Relaxed structures from a DFT study of a Si dangling bond (backed by three Si) near the interface of HfO2 on Si(001)

They can include metastable forms and reference structures, such as a clean host or a free molecule. Learned potentials proposed many of the starting structures, and made any amorphous part.

A reaction's end (H5Hf39O90Si104, charge +1), relaxed in HSE06:
238
Lattice="10.8885 0 0 0 10.8885 0 -0.3885 -0.5417 31.6355" pbc="T T T"
O 1.308 9.333 0.172
O 1.177 4.102 0.269
Si 7.61 8.36 0.379
Si 0.153 10.477 0.407
Si 5.321 10.667 0.43
Si 2.405 3.049 0.544
Si 10.873 5.156 0.657
Si 2.37 8.211 0.71
Si 7.418 3.174 0.785
Si 5.803 4.964 0.755
Si 1.23 1.299 1.69
Si 9.304 9.468 1.678
Si 6.505 1.304 1.837
Si 9.297 4.017 1.936
Si 3.952 4.088 1.943
Si 6.684 6.784 1.907
Si 3.901 9.485 1.907
Si 1.124 6.725 1.975
Si 7.997 -0.038 3.106
Si 2.534 0.007 3.195
Si 10.72 2.588 3.151
Si 5.269 8.11 3.24
Si 10.603 8.137 3.192
Si 5.199 2.636 3.284
Si 2.571 5.429 3.284
Si 8.04 5.46 3.302
Si 9.339 1.288 4.537
Si 1.178 4.001 4.539
Si 1.136 9.503 4.518
Si 6.654 9.503 4.532
Si 3.862 1.302 4.641
Si 6.615 4.043 4.568
Si 3.899 6.79 4.631
Si 9.37 6.794 4.66
Si 5.281 -0.056 5.923
Si 10.683 -0.053 5.92
Si 7.993 2.673 5.903
Si 10.746 5.387 5.93
Si 2.502 8.155 5.92
Si 7.975 8.157 5.948
Si 2.513 2.684 5.96
Si 5.258 5.397 5.95
Si 1.148 1.315 7.286
Si 6.631 1.317 7.288
Si 3.891 4.042 7.315
Si 9.355 4.037 7.263
Si 1.192 6.76 7.307
Si 6.621 6.779 7.286
Si 3.897 9.486 7.271
Si 9.339 9.491 7.317
Si 2.539 -0.036 8.614
Si 10.699 2.688 8.641
Si 8.003 5.414 8.607
Si 5.242 8.121 8.637
Si 7.979 -0.037 8.673
Si 5.267 2.673 8.656
Si 2.548 5.409 8.685
Si 10.701 8.117 8.659
Si 3.876 1.308 10.001
Si 9.352 1.34 10.01
Si 1.168 4.032 10.026
Si 6.65 4.071 9.97
Si 9.344 6.742 10.015
Si 3.925 6.766 10.035
Si 1.203 9.49 9.983
Si 6.588 9.478 10.012
Si -0.139 -0.018 11.33
Si 8.01 2.741 11.339
Si 7.934 8.076 11.347
Si 5.216 -0.048 11.371
Si 2.533 2.664 11.382
Si 5.297 5.386 11.37
Si 10.713 5.398 11.396
Si 2.554 8.142 11.36
Si 6.572 1.417 12.615
Si 9.343 9.482 12.571
Si 3.926 4.019 12.71
Si 1.234 6.759 12.715
Si 1.187 1.313 12.784
Si 9.359 4.049 12.786
Si 6.617 6.719 12.795
Si 3.874 9.476 12.783
Si 7.98 0.034 13.793
Si 10.681 8.139 13.941
Si 5.261 2.686 14.118
Si 2.64 5.401 14.08
Si 5.213 8.073 14.13
Si 2.535 -0.038 14.183
Si -0.129 2.717 14.158
Si 7.99 5.364 14.192
Si 6.675 9.585 15.14
Si 9.236 1.307 15.283
Si 9.464 6.761 15.396
Si 1.111 9.407 15.412
Si 1.309 4.084 15.506
Si 3.957 1.297 15.554
Si 6.587 4.016 15.586
Si 3.918 6.708 15.619
Si 8.116 8.343 16.418
Si 10.323 10.593 16.548
Si 1.979 7.605 16.634
Si 5.55 -0.018 16.737
Si 0.331 5.859 16.7
Si 7.676 2.284 16.755
Si 2.915 2.962 16.882
Si 5.144 5.198 17.093
O 9.175 9.485 17.197
O 6.633 1.105 17.307
O 6.986 7.661 17.326
O 4.035 4.013 17.569
H 8.375 2.826 17.946
O 10.592 0.416 18.014
H 2.176 8.035 18.036
O 5.008 9.902 17.969
O -0.03 5.416 18.212
O 2.357 2.331 18.287
O 5.737 5.755 18.52
Hf 5.982 8.004 19.018
Hf 9.225 10.231 19.3
Hf 0.994 1.398 19.444
O 7.721 8.976 19.415
O 1.681 10.307 19.545
O 3.916 7.908 19.58
Hf 3.687 10.011 19.707
O 10.578 2.842 19.791
O 8.082 0.894 19.895
O 8.586 6.151 19.865
O 4.319 1.079 19.95
O 5.963 3.018 20.049
Hf 10.123 4.862 19.958
Hf 3.929 3.185 20.187
O 10.112 8.759 20.315
Hf 6.832 4.964 20.443
O 2.487 4.583 20.487
O 8.506 3.779 20.636
O 5.495 9.756 20.632
O 6.521 7.128 20.736
O 10.49 0.387 20.774
Hf 6.239 0.931 20.769
O 2.083 1.993 21.062
O 4.82 5.073 21.057
Hf 3.343 6.635 21.131
Hf 8.384 7.848 21.165
Hf 9.216 2.02 21.366
Hf 0.859 9.594 21.472
O 0.349 5.281 21.55
O 1.523 7.659 21.578
O 2.947 10.089 21.637
O 7.641 9.881 21.897
O 7.318 1.952 22.191
O 4.028 2.91 22.235
Hf 1.67 3.82 22.277
O 4.431 7.679 22.328
O 9.154 6.363 22.432
O 6.908 4.931 22.504
O -0.22 2.834 22.559
O 5.249 0.502 22.653
Hf 3.195 0.89 22.731
Hf 5.715 9.12 22.739
O 3.038 5.464 22.933
O 10.208 8.746 22.868
Hf 0.175 6.78 22.996
Hf 5.009 4.553 23.205
O 1.081 -0.221 23.266
O 7.424 7.956 23.251
O 9.231 0.775 23.413
O 2.041 2.277 23.687
Hf 8.631 9.76 23.712
Hf 7.858 6.01 24.016
Hf 0.21 1.503 24.084
Hf 6.765 1.478 24.077
O 0.883 5.062 24.087
O 1.651 7.75 24.347
O 5.908 3.224 24.436
O 6.693 10.361 24.415
O 3.322 -0.236 24.492
O 5.771 5.984 24.523
O 4.999 8.593 24.754
O 9.959 6.658 24.856
Hf 2.618 6.024 24.95
O 3.686 4.294 25.072
O 8.577 4.414 25.25
Hf 1.669 9.608 25.246
O 5.177 1.302 25.634
O 0.217 2.876 25.567
O 8.854 9.622 25.718
O 0.76 0.438 25.792
O 7.994 1.522 25.77
Hf 10.546 4.84 25.79
O 7.694 7.046 25.846
Hf 4.783 10.257 25.9
Hf 5.725 7.264 26.081
Hf 4.47 3.027 26.315
O 3.709 6.852 26.476
O 1.448 5.713 26.592
Hf 9.448 7.795 26.569
O 0.359 8.758 26.712
Hf 7.885 3.217 26.835
O 3.051 9.501 26.785
O 6.05 4.132 26.956
O 6.236 9.174 27.07
Hf 8.042 -0.173 27.346
Hf 0.535 1.831 27.348
O 2.609 2.684 27.305
O 9.806 3.453 27.455
O 9.934 6.029 27.556
O 9.853 0.527 27.856
O 4.54 0.276 27.966
O 7.173 1.674 28.09
O 6.169 6.696 28.11
Hf 2.466 6.756 28.122
O 8.947 8.931 28.217
O 1.471 0.239 28.546
O 3.76 5.261 28.599
Hf -0.05 9.749 28.697
O 4.779 2.921 28.823
Hf 3.125 9.943 28.817
Hf 5.752 4.901 28.903
O 7.813 4.214 28.957
Hf 10.392 4.717 29.048
O 1.629 8.485 28.992
O 0.676 3.008 29.056
Hf 2.643 3.571 29.137
O 4.278 8.301 29.13
O 1.389 5.411 29.247
Hf 6.291 8.445 29.19
O 6.94 10.386 29.213
Hf 5.674 1.115 29.297
H 7.891 3.569 29.67
O 7.443 7.342 30.481
O 10.24 10.27 30.521
O 4.404 -0.127 30.611
O 2.802 2.408 30.757
O 5.336 4.85 30.823
H 7.245 2.289 30.927
O 9.816 5.081 30.89
H 2.65 7.009 31.191
O 6.024 8.963 31.563

A reaction's end (H5Hf39O90Si104, charge +1), relaxed in HSE06:
238
Lattice="10.8885 0 0 0 10.8885 0 -0.3885 -0.5417 31.6355" pbc="T T T"
O 6.624 9.713 0.112
O 1.439 9.432 0.164
O 1.222 4.177 0.325
Si 7.706 8.47 0.426
Si 0.221 10.505 0.403
Si 2.423 3.084 0.57
Si 0.044 5.261 0.639
Si 5.523 10.855 0.556
Si 2.5 8.31 0.705
Si 5.857 5.039 0.792
Si 7.484 3.358 1.357
Si 1.27 1.344 1.714
Si 9.421 9.5 1.739
Si 4.011 4.12 1.944
Si 6.739 6.881 1.914
Si 4.021 9.599 1.911
Si 1.227 6.814 1.957
Si 6.67 1.346 2.065
Si 9.483 4.146 2.1
Si 8.159 -0.023 3.231
Si 2.607 0.065 3.208
Si 10.835 2.628 3.243
Si 10.714 8.182 3.233
Si 2.644 5.486 3.281
Si 5.337 8.194 3.266
Si 5.273 2.745 3.364
Si 8.075 5.57 3.359
Si 9.447 1.344 4.629
Si 1.287 4.061 4.585
Si 6.682 4.139 4.647
Si 3.966 6.852 4.641
Si 6.74 9.538 4.589
Si 1.225 9.563 4.558
Si 3.932 1.345 4.676
Si 9.463 6.862 4.71
Si 8.058 2.727 5.947
Si 2.573 8.2 5.949
Si 5.354 -0.013 5.956
Si 10.78 -0.009 5.984
Si 2.604 2.736 6.006
Si -0.07 5.425 5.964
Si 5.309 5.478 6.002
Si 8.052 8.2 6.005
Si 1.233 1.365 7.332
Si 6.689 1.367 7.322
Si 9.421 4.085 7.3
Si 1.254 6.808 7.336
Si 6.687 6.832 7.336
Si 3.963 9.529 7.301
Si 3.962 4.096 7.36
Si 9.411 9.542 7.362
Si 2.605 0 8.649
Si 8.059 5.45 8.643
Si 8.033 0.006 8.704
Si 5.325 2.715 8.692
Si 10.758 2.726 8.672
Si 2.597 5.45 8.716
Si 5.299 8.167 8.674
Si 10.757 8.152 8.693
Si 3.929 1.347 10.031
Si 9.403 1.379 10.035
Si 6.704 4.106 10.002
Si 9.393 6.779 10.045
Si 1.255 9.526 10.008
Si 6.639 9.521 10.043
Si 1.216 4.071 10.055
Si 3.974 6.805 10.06
Si -0.099 0.011 11.348
Si 5.256 -0.017 11.398
Si 2.571 2.693 11.405
Si 8.052 2.768 11.364
Si -0.139 5.426 11.421
Si 5.336 5.415 11.389
Si 7.972 8.105 11.371
Si 2.593 8.17 11.381
Si 6.606 1.447 12.633
Si 9.379 9.512 12.586
Si 3.963 4.048 12.727
Si 1.268 6.786 12.732
Si 1.218 1.34 12.799
Si 9.392 4.075 12.806
Si 6.649 6.745 12.813
Si 3.906 9.502 12.799
Si 8.002 0.052 13.802
Si 10.704 8.158 13.951
Si 5.286 2.706 14.131
Si 2.664 5.42 14.092
Si 5.232 8.089 14.14
Si 2.557 -0.02 14.193
Si -0.109 2.733 14.171
Si 8.011 5.377 14.206
Si 6.689 9.603 15.14
Si 9.249 1.326 15.29
Si 9.479 6.778 15.398
Si 1.13 9.424 15.418
Si 1.325 4.101 15.508
Si 3.973 1.315 15.556
Si 6.606 4.029 15.6
Si 3.933 6.726 15.629
Si 8.109 8.342 16.415
Si 10.324 10.596 16.536
Si 1.989 7.618 16.637
Si 5.552 -0.013 16.735
Si 0.341 5.871 16.698
Si 7.684 2.289 16.769
Si 2.915 2.966 16.882
Si 5.144 5.201 17.089
O 9.176 9.484 17.18
O 6.639 1.106 17.304
O 6.972 7.659 17.31
O 4.031 4.021 17.557
O 4.989 9.899 17.946
O 10.575 0.421 17.998
H 8.382 2.824 17.962
H 2.171 8.051 18.039
O -0.034 5.416 18.2
O 2.354 2.322 18.278
O 5.733 5.754 18.515
Hf 5.958 7.989 19.014
Hf 9.209 10.217 19.273
Hf 0.975 1.384 19.427
O 7.699 8.968 19.398
O 1.647 10.282 19.509
O 3.884 7.871 19.551
Hf 3.648 9.977 19.677
O 10.553 2.823 19.762
O 8.553 6.137 19.833
O 8.058 0.869 19.867
O 4.296 1.039 19.939
Hf 10.085 4.841 19.928
O 5.938 2.994 20.014
Hf 3.912 3.15 20.178
O 10.089 8.731 20.27
Hf 6.796 4.941 20.422
O 2.451 4.54 20.47
O 8.472 3.759 20.61
O 5.455 9.703 20.596
O 10.465 0.364 20.747
O 6.494 7.117 20.73
Hf 6.217 0.87 20.751
O 2.06 1.957 21.042
O 4.781 5.039 21.028
Hf 3.298 6.588 21.102
Hf 8.364 7.827 21.142
Hf 9.177 1.996 21.339
Hf 0.821 9.553 21.435
O 0.305 5.253 21.514
O 1.478 7.621 21.555
O 2.905 10.056 21.603
O 7.566 9.879 21.881
O 7.28 1.922 22.153
O 4.021 2.856 22.219
Hf 1.62 3.784 22.253
O 4.375 7.643 22.292
O 9.094 6.325 22.4
O -0.261 2.799 22.531
O 6.86 4.923 22.471
O 5.217 0.447 22.623
Hf 3.174 0.857 22.694
Hf 5.661 9.07 22.713
O 10.126 8.705 22.808
O 3.003 5.409 22.909
Hf 0.113 6.737 22.969
O 1.015 -0.304 23.249
Hf 4.983 4.5 23.197
O 7.379 7.945 23.236
O 9.19 0.738 23.362
O 1.997 2.219 23.641
Hf 8.577 9.732 23.681
Hf 0.169 1.449 24.047
O 0.822 5.016 24.029
Hf 7.782 5.993 23.991
Hf 6.733 1.474 24.051
O 1.586 7.683 24.323
O 3.259 -0.288 24.445
O 5.98 3.24 24.397
O 6.614 10.34 24.437
O 5.677 5.968 24.491
O 4.935 8.535 24.721
O 9.883 6.625 24.817
Hf 2.574 5.946 24.912
O 3.622 4.196 25.057
O 8.501 4.397 25.175
Hf 1.596 9.553 25.179
O 5.07 1.323 25.544
O 0.191 2.823 25.508
O 7.964 1.496 25.713
Hf 10.459 4.763 25.729
O 8.806 9.571 25.673
O 0.688 0.376 25.762
Hf 4.774 10.243 25.805
O 7.593 6.987 25.853
Hf 5.618 7.213 26.09
Hf 4.322 2.96 26.387
O 1.359 5.58 26.505
O 3.61 6.741 26.496
Hf 9.364 7.734 26.537
O 0.284 8.701 26.693
O 3.032 9.377 26.673
Hf 7.729 3.277 26.788
O 5.867 4.185 26.886
O 6.167 9.16 27.02
Hf 7.966 -0.135 27.234
Hf 0.425 1.792 27.316
O 2.44 2.664 27.322
O 9.711 3.347 27.322
O 9.859 5.95 27.489
O 9.772 0.45 27.844
O 4.397 0.291 27.881
O 7.026 1.694 27.927
Hf 2.224 6.551 28.075
O 6.004 6.73 28.156
O 8.845 8.855 28.192
O 1.383 0.153 28.505
Hf 3.023 9.826 28.601
O 4.656 2.928 28.719
O 7.766 4.285 28.718
Hf -0.149 9.682 28.664
O 3.602 5.261 28.772
Hf 5.778 4.852 28.866
O 1.602 8.356 28.916
Hf 10.011 4.568 28.993
O 6.933 -0.428 29.104
O 0.455 2.909 29.072
Hf 6.385 8.502 29.145
Hf 5.562 1.123 29.191
Hf 2.432 3.554 29.153
O 1.12 5.279 29.165
O 4.449 8.699 29.418
H 7.588 2.45 30.351
O 7.477 7.444 30.532
O 10.224 10.205 30.526
H 7.604 1.812 30.766
O 2.727 2.407 30.751
O 5.514 4.667 30.83
O 4.75 0.302 30.883
O 9.757 5.059 30.919
H 2.76 7.078 31.193
